Relaxed structures: P63/mmc Mg(0001) on P63/mmc Ti2GaN(0001)

12 cells of Mg(0001) on 13 of Ti2GaN(0001), with [1-100] along [7-5-20]; the film is strained by −0.8% and −0.8% in the plane and +0.5% along its normal. The learned potential PET-MAD placed the film on the substrate, for up to three pairs of terminations. DFT then relaxed up to 6 Å on each side of the interface, with the rest of the substrate held and the rest of the film rigid, and the same atoms of each slab alone.

The interface (Ga26Mg60N26Ti52), relaxed in r2SCAN+rVV10:
164
Lattice="-2.993 10.3682 0 -7.4826 -7.7761 0 0 0 38.4" pbc="T T F"
Ga -7.485 -6.049 7.222
Ga -5.989 -3.457 7.222
Ga -7.485 -0.865 7.222
Ga -4.492 -0.865 7.222
Ga -1.499 -0.865 7.222
Ga -8.982 1.727 7.222
Ga -5.989 1.727 7.222
Ga -2.996 1.727 7.222
Ga -7.485 4.319 7.222
Ga -4.492 4.319 7.222
Ga -1.499 4.319 7.222
Ga -5.989 6.911 7.222
Ga -2.996 6.911 7.222
Ti -7.486 -4.32 9.379
Ti -4.493 -4.32 9.379
Ti -8.983 -1.728 9.379
Ti -5.99 -1.728 9.379
Ti -2.997 -1.728 9.379
Ti -7.486 0.864 9.379
Ti -4.493 0.864 9.379
Ti -1.5 0.864 9.379
Ti -8.983 3.456 9.379
Ti -5.99 3.456 9.379
Ti -2.997 3.456 9.379
Ti -4.493 6.048 9.379
Ti -2.997 8.64 9.379
N -5.991 -5.183 10.532
N -7.487 -2.59 10.532
N -4.494 -2.59 10.532
N -8.984 0.002 10.532
N -5.991 0.002 10.532
N -2.998 0.001 10.532
N -0.005 0.002 10.532
N -7.487 2.594 10.532
N -4.494 2.594 10.532
N -1.501 2.594 10.532
N -5.991 5.186 10.532
N -2.998 5.186 10.532
N -4.494 7.778 10.532
Ti -7.488 -6.047 11.688
Ti -5.991 -3.455 11.688
Ti -7.488 -0.863 11.688
Ti -4.495 -0.863 11.688
Ti -1.502 -0.863 11.688
Ti -8.984 1.729 11.688
Ti -5.991 1.729 11.688
Ti -2.998 1.729 11.688
Ti -7.488 4.321 11.688
Ti -4.495 4.321 11.688
Ti -1.502 4.321 11.688
Ti -5.991 6.913 11.688
Ti -2.998 6.913 11.688
Ga -7.483 -4.32 13.823
Ga -4.49 -4.32 13.823
Ga -8.979 -1.728 13.823
Ga -5.986 -1.728 13.823
Ga -2.993 -1.728 13.823
Ga -7.483 0.864 13.823
Ga -4.49 0.864 13.823
Ga -1.497 0.864 13.823
Ga -8.979 3.456 13.823
Ga -5.986 3.456 13.823
Ga -2.993 3.456 13.823
Ga -4.49 6.048 13.823
Ga -2.993 8.64 13.823
Ti -7.484 -6.06 15.981
Ti -5.988 -3.455 15.97
Ti -7.494 -0.856 15.979
Ti -4.5 -0.864 15.977
Ti -1.501 -0.87 15.987
Ti -8.982 1.738 15.988
Ti -5.992 1.742 15.979
Ti -3.002 1.715 15.979
Ti -7.478 4.332 15.979
Ti -4.476 4.32 15.979
Ti -1.492 4.312 15.979
Ti -5.975 6.918 15.98
Ti -2.984 6.913 15.988
N -5.974 -5.175 17.115
N -7.486 -2.603 17.116
N -4.5 -2.583 17.113
N -6.019 0.006 17.123
N -3.022 -0.017 17.141
N -7.477 2.632 17.141
N -4.487 2.59 17.145
N -1.481 2.559 17.127
N -5.964 5.215 17.126
N -2.964 5.164 17.143
N -4.483 7.776 17.15
N -8.977 0.009 17.151
N 0 0 17.151
Ti -6.028 -1.724 18.25
Ti -5.953 3.522 18.248
Ti -7.464 -4.355 18.253
Ti -4.469 -4.281 18.255
Ti -8.957 -1.734 18.28
Ti -3.009 -1.746 18.279
Ti -1.532 0.807 18.276
Ti -7.505 0.927 18.269
Ti -4.554 0.853 18.251
Ti -2.953 3.396 18.251
Ti -8.979 3.485 18.281
Ti -4.423 6.045 18.272
Ti -2.989 8.642 18.294
Mg -5.496 -5.267 20.783
Mg -7.794 -2.963 20.781
Mg -4.654 -2.115 20.777
Mg -1.639 -1.171 20.807
Mg -6.932 -0.181 20.813
Mg -0.838 1.877 20.813
Mg -9.193 2.03 20.808
Mg -5.691 6.107 20.815
Mg -2.645 6.964 20.81
Mg -3.664 1.013 20.884
Mg -6.298 2.72 20.887
Mg -3.489 4.12 20.886
Mg -6.684 -6.493 23.406
Mg -5.97 -3.452 23.361
Mg -2.972 -2.545 23.404
Mg -8.255 -1.313 23.41
Mg -5.2 -0.411 23.392
Mg -2.161 0.462 23.446
Mg -7.491 1.677 23.446
Mg -4.478 2.605 23.445
Mg -1.499 3.472 23.396
Mg -6.722 4.742 23.397
Mg -2.978 8.651 23.432
Mg -3.775 5.673 23.451
Mg -5.476 -5.175 25.983
Mg -7.721 -3.015 25.983
Mg -4.728 -2.151 25.983
Mg -1.735 -1.287 25.983
Mg -6.973 0.009 25.983
Mg -3.98 0.873 25.983
Mg -0.987 1.737 25.983
Mg -9.218 2.169 25.983
Mg -6.225 3.033 25.983
Mg -3.232 3.897 25.983
Mg -5.476 6.058 25.983
Mg -2.483 6.921 25.983
Mg -6.721 -6.471 28.589
Mg -5.973 -3.447 28.589
Mg -2.98 -2.583 28.589
Mg -8.218 -1.287 28.589
Mg -5.225 -0.423 28.589
Mg -2.232 0.441 28.589
Mg -7.47 1.737 28.589
Mg -4.476 2.601 28.589
Mg -1.483 3.465 28.589
Mg -6.721 4.761 28.589
Mg -3.728 5.625 28.589
Mg -2.98 8.649 28.589
Mg -5.476 -5.175 31.217
Mg -7.721 -3.015 31.217
Mg -4.727 -2.151 31.217
Mg -1.734 -1.287 31.217
Mg -6.972 0.009 31.217
Mg -3.979 0.873 31.217
Mg -0.986 1.738 31.217
Mg -9.217 2.17 31.217
Mg -6.224 3.033 31.217
Mg -3.231 3.898 31.217
Mg -5.476 6.058 31.217
Mg -2.483 6.921 31.217

The strained slab of P63/mmc Mg(0001) alone (Mg60), relaxed in r2SCAN+rVV10:
60
Lattice="-2.993 10.3682 0 -7.4826 -7.7761 0 0 0 24" pbc="T T F"
Mg -5.489 -5.167 6.767
Mg -7.733 -3.007 6.768
Mg -4.739 -2.144 6.767
Mg -1.746 -1.279 6.771
Mg -6.986 0.017 6.772
Mg -3.99 0.879 6.773
Mg -0.999 1.744 6.772
Mg -9.23 2.175 6.771
Mg -6.239 3.04 6.775
Mg -3.244 3.908 6.774
Mg -5.49 6.066 6.772
Mg -2.497 6.929 6.771
Mg -6.73 -6.464 9.398
Mg -5.984 -3.439 9.396
Mg -2.991 -2.573 9.399
Mg -8.231 -1.28 9.398
Mg -5.238 -0.415 9.398
Mg -2.243 0.449 9.4
Mg -7.481 1.745 9.4
Mg -4.487 2.609 9.402
Mg -1.493 3.471 9.398
Mg -6.731 4.772 9.399
Mg -3.739 5.633 9.398
Mg -2.991 8.657 9.401
Mg -5.486 -5.167 11.999
Mg -7.731 -3.007 11.999
Mg -4.737 -2.143 11.999
Mg -1.744 -1.279 11.999
Mg -6.982 0.017 11.999
Mg -3.989 0.881 11.999
Mg -0.996 1.745 11.999
Mg -9.227 2.177 11.999
Mg -6.234 3.041 11.999
Mg -3.241 3.905 11.999
Mg -5.486 6.065 11.999
Mg -2.493 6.929 11.999
Mg -6.731 -6.463 14.606
Mg -5.982 -3.439 14.606
Mg -2.989 -2.575 14.606
Mg -8.227 -1.279 14.606
Mg -5.234 -0.415 14.606
Mg -2.241 0.449 14.606
Mg -7.479 1.745 14.606
Mg -4.486 2.609 14.606
Mg -1.493 3.473 14.606
Mg -6.731 4.769 14.606
Mg -3.738 5.633 14.606
Mg -2.989 8.657 14.606
Mg -5.485 -5.167 17.233
Mg -7.73 -3.007 17.233
Mg -4.737 -2.143 17.233
Mg -1.744 -1.279 17.233
Mg -6.982 0.017 17.233
Mg -3.989 0.881 17.233
Mg -0.996 1.745 17.233
Mg -9.226 2.177 17.233
Mg -6.233 3.041 17.233
Mg -3.24 3.905 17.233
Mg -5.485 6.065 17.233
Mg -2.492 6.929 17.233

The interface (Ga26Mg60N26Ti52), relaxed in r2SCAN+rVV10:
164
Lattice="-2.993 10.3682 0 -7.4826 -7.7761 0 0 0 38.4" pbc="T T F"
Ti -7.482 -6.051 7.333
Ti -5.985 -3.459 7.333
Ti -7.482 -0.867 7.333
Ti -4.489 -0.867 7.333
Ti -1.496 -0.867 7.333
Ti -8.978 1.725 7.333
Ti -5.985 1.725 7.333
Ti -2.992 1.725 7.333
Ti -7.482 4.317 7.333
Ti -4.489 4.317 7.333
Ti -1.496 4.317 7.333
Ti -5.985 6.909 7.333
Ti -2.992 6.909 7.333
N -7.482 -7.775 8.475
N -5.986 -5.183 8.475
N -7.482 -2.591 8.475
N -4.489 -2.591 8.475
N -8.979 0.001 8.475
N -5.986 0.001 8.475
N -2.992 0.001 8.475
N -7.482 2.593 8.475
N -4.489 2.593 8.475
N -1.496 2.593 8.475
N -5.986 5.186 8.475
N -2.992 5.186 8.475
N -4.489 7.777 8.475
Ti -7.481 -4.32 9.62
Ti -4.488 -4.32 9.62
Ti -8.978 -1.728 9.62
Ti -5.985 -1.728 9.62
Ti -2.991 -1.728 9.62
Ti -7.481 0.864 9.62
Ti -4.488 0.864 9.62
Ti -1.495 0.864 9.62
Ti -8.978 3.456 9.62
Ti -5.985 3.456 9.62
Ti -2.991 3.456 9.62
Ti -4.488 6.048 9.62
Ti -2.991 8.64 9.62
Ga -7.483 -6.048 11.755
Ga -5.986 -3.456 11.755
Ga -7.483 -0.864 11.755
Ga -4.49 -0.864 11.755
Ga -1.497 -0.864 11.755
Ga -8.979 1.728 11.755
Ga -5.986 1.728 11.755
Ga -2.993 1.728 11.755
Ga -7.483 4.32 11.755
Ga -4.49 4.32 11.755
Ga -1.497 4.32 11.755
Ga -5.986 6.912 11.755
Ga -2.993 6.912 11.755
Ti -7.474 -4.315 13.904
Ti -4.484 -4.319 13.903
Ti -8.973 -1.724 13.91
Ti -5.982 -1.722 13.902
Ti -2.991 -1.732 13.899
Ti -7.482 0.873 13.905
Ti -4.484 0.869 13.896
Ti -1.49 0.866 13.898
Ti -8.976 3.458 13.904
Ti -5.981 3.456 13.902
Ti -2.982 3.457 13.904
Ti -4.485 6.043 13.908
Ti -2.992 8.64 13.907
N -2.994 -0.005 15.047
N -5.984 -5.18 15.066
N -7.478 -2.579 15.063
N -4.488 -2.593 15.06
N -8.987 0.004 15.062
N -5.99 0.011 15.054
N -0.008 -0.008 15.061
N -7.488 2.593 15.066
N -4.478 2.588 15.056
N -1.484 2.595 15.058
N -5.976 5.174 15.064
N -2.981 5.179 15.061
N -4.493 7.76 15.056
Ti -7.48 -6.061 16.214
Ti -5.986 -3.446 16.216
Ti -4.499 -0.857 16.2
Ti -1.516 -0.89 16.207
Ti -7.49 -0.843 16.222
Ti -8.996 1.728 16.231
Ti -5.981 1.738 16.213
Ti -2.976 1.715 16.205
Ti -7.48 4.319 16.212
Ti -4.469 4.302 16.222
Ti -1.479 4.321 16.228
Ti -5.992 6.893 16.224
Ti -2.999 6.898 16.229
Ga -4.433 0.949 18.338
Ga -7.452 -4.376 18.378
Ga -4.597 -4.312 18.397
Ga -3.214 -1.807 18.366
Ga -8.967 -1.66 18.393
Ga -6.079 -1.56 18.371
Ga -1.433 0.678 18.36
Ga -7.483 1.025 18.388
Ga -2.798 3.366 18.383
Ga -8.925 3.459 18.388
Ga -5.906 3.554 18.378
Ga -4.474 5.976 18.382
Ga -3.137 8.547 18.379
Mg -6.116 -5.333 20.69
Mg -8.467 -3.242 20.674
Mg -5.203 -2.43 20.734
Mg -7.528 -0.398 20.699
Mg -9.791 2.053 20.672
Mg -6.931 2.723 20.728
Mg -4.1 3.724 20.713
Mg -6.072 5.92 20.688
Mg -3.093 6.796 20.682
Mg -2.197 -1.292 20.767
Mg -1.768 1.704 20.785
Mg -4.654 0.591 20.946
Mg -7.347 -6.655 23.29
Mg -6.619 -3.652 23.293
Mg -3.587 -2.745 23.32
Mg -8.856 -1.497 23.32
Mg -8.074 1.51 23.301
Mg -5.124 2.417 23.342
Mg -2.159 3.293 23.338
Mg -7.347 4.58 23.283
Mg -4.369 5.466 23.308
Mg -3.58 8.476 23.321
Mg -5.86 -0.66 23.366
Mg -2.855 0.268 23.367
Mg -6.111 -5.36 25.892
Mg -8.356 -3.2 25.892
Mg -5.363 -2.336 25.892
Mg -2.37 -1.472 25.892
Mg -7.608 -0.176 25.892
Mg -4.615 0.688 25.892
Mg -1.622 1.552 25.892
Mg -9.853 1.984 25.892
Mg -6.86 2.848 25.892
Mg -3.866 3.712 25.892
Mg -6.111 5.872 25.892
Mg -3.118 6.736 25.892
Mg -7.356 -6.657 28.498
Mg -6.608 -3.632 28.498
Mg -3.615 -2.768 28.498
Mg -8.853 -1.472 28.498
Mg -5.859 -0.608 28.498
Mg -2.866 0.256 28.498
Mg -8.104 1.552 28.498
Mg -5.111 2.416 28.498
Mg -2.118 3.28 28.498
Mg -7.356 4.576 28.498
Mg -4.363 5.44 28.498
Mg -3.615 8.464 28.498
Mg -6.111 -5.36 31.126
Mg -8.355 -3.2 31.126
Mg -5.362 -2.336 31.126
Mg -2.369 -1.472 31.126
Mg -7.607 -0.176 31.126
Mg -4.614 0.688 31.126
Mg -1.621 1.552 31.126
Mg -9.852 1.984 31.126
Mg -6.859 2.848 31.126
Mg -3.866 3.712 31.126
Mg -6.111 5.872 31.126
Mg -3.118 6.736 31.126
